Relaxed surfaces of TlBO3 (R-3c)

Miller indices refer to the conventional cell with roughly a = 4.9 Å, c = 16.0 Å. A slab's termination, or an adsorbate's site, needn't be the most stable one. Unless it was free, the lattice is the bulk crystal's, which may come from another functional.

A (10-14) slab with CO added as an adsorbate (B12CO37Tl12), relaxed in r2SCAN with the first 20 atoms held:
62
Lattice="4.9725 7.8717 0 -4.9725 7.8717 0 0 0 21.9224" pbc="T T F"
O 0.779 3.34 5.942
O -0.788 7.272 5.944
O 4.184 7.273 5.942
O 0.777 11.209 5.943
B -0.114 0.324 6.677
O -1.284 4.282 6.663
B 0.103 4.259 6.68
O -3.7 8.219 6.659
B -0.114 8.194 6.68
O 1.273 8.217 6.662
B 0.102 12.131 6.678
O -1.285 12.154 6.659
Tl -2.456 6.285 6.791
Tl 2.518 6.285 6.791
Tl -2.529 10.221 6.79
Tl 2.443 10.221 6.791
O -0.767 1.268 7.487
O 0.756 5.202 7.491
O -0.768 9.138 7.49
O 0.754 13.075 7.487
O 3.179 6.585 8.94
O -3.211 10.508 8.931
O -1.799 6.583 8.983
O 1.754 10.491 8.964
Tl -0.008 1.594 9.71
O -1.16 3.568 9.701
Tl -0.012 5.535 9.695
O -3.856 7.491 9.736
O 1.118 7.496 9.709
B 2.499 7.5 9.701
Tl -0.037 9.45 9.737
B -2.532 11.432 9.681
O -1.151 11.431 9.679
B 2.434 11.413 9.723
Tl -0.005 13.395 9.689
B -2.475 7.505 9.751
O 1.767 4.489 10.436
O -1.816 8.431 10.517
O 3.175 8.427 10.454
O 1.741 12.3 10.508
O 0.745 1.97 11.88
O -0.778 13.724 11.853
O -0.803 5.932 11.982
O 0.725 9.616 12.061
Tl 2.52 4.698 12.579
Tl 2.587 8.696 12.627
O -1.231 10.751 12.644
O -1.294 2.87 12.736
B 0.091 2.91 12.68
Tl -2.56 4.731 12.657
O 1.357 6.683 12.728
B -0.093 14.591 12.709
O -3.703 6.623 12.802
Tl -2.525 8.736 12.752
B 0.137 10.679 12.781
B 0.036 6.49 12.885
O 0.752 3.86 13.393
O 4.239 7.691 13.429
O 0.828 11.533 13.563
O -0.505 6.901 14.174
C -1.366 7.825 14.495
O -1.65 8.208 15.579

A (10-14) slab with CO added as an adsorbate (B12CO37Tl12), relaxed in r2SCAN with the first 20 atoms held:
62
Lattice="4.9725 7.8717 0 -4.9725 7.8717 0 0 0 21.9224" pbc="T T F"
O 0.779 3.34 5.942
O -0.788 7.272 5.944
O 4.184 7.273 5.942
O 0.777 11.209 5.943
B -0.114 0.324 6.677
O -1.284 4.282 6.663
B 0.103 4.259 6.68
O -3.7 8.219 6.659
B -0.114 8.194 6.68
O 1.273 8.217 6.662
B 0.102 12.131 6.678
O -1.285 12.154 6.659
Tl -2.456 6.285 6.791
Tl 2.518 6.285 6.791
Tl -2.529 10.221 6.79
Tl 2.443 10.221 6.791
O -0.767 1.268 7.487
O 0.756 5.202 7.491
O -0.768 9.138 7.49
O 0.754 13.075 7.487
O 1.777 10.515 8.946
O -1.788 6.574 8.95
O 3.187 6.58 8.955
O -3.203 10.505 8.952
Tl -0.013 1.587 9.715
O -1.139 3.56 9.719
Tl -0.005 5.529 9.709
O -3.845 7.493 9.712
B -2.466 7.493 9.711
O 1.128 7.495 9.714
B 2.509 7.497 9.72
Tl -0.003 9.463 9.709
B -2.525 11.427 9.708
O -1.145 11.429 9.705
B 2.453 11.432 9.709
Tl -0.009 13.398 9.706
O 1.771 4.476 10.469
O -1.786 8.412 10.471
O 3.184 8.414 10.485
O 1.775 12.355 10.465
O 0.754 1.912 11.94
O -0.766 5.858 11.933
O 0.758 9.806 11.898
O -0.746 13.702 11.937
Tl -2.529 4.762 12.619
Tl 2.448 4.768 12.622
Tl -2.452 8.698 12.624
B 0.106 2.861 12.749
B -0.105 6.793 12.742
Tl 2.513 8.71 12.67
B 0.101 10.726 12.721
B -0.103 14.653 12.75
O -1.281 2.838 12.773
O -3.685 6.761 12.764
O 1.281 6.764 12.761
O -1.285 10.7 12.765
O 0.786 3.78 13.484
O -0.771 7.722 13.482
O 4.188 7.689 13.488
O 0.785 11.625 13.485
C 1.445 9.22 15.127
O 0.961 9.37 16.129
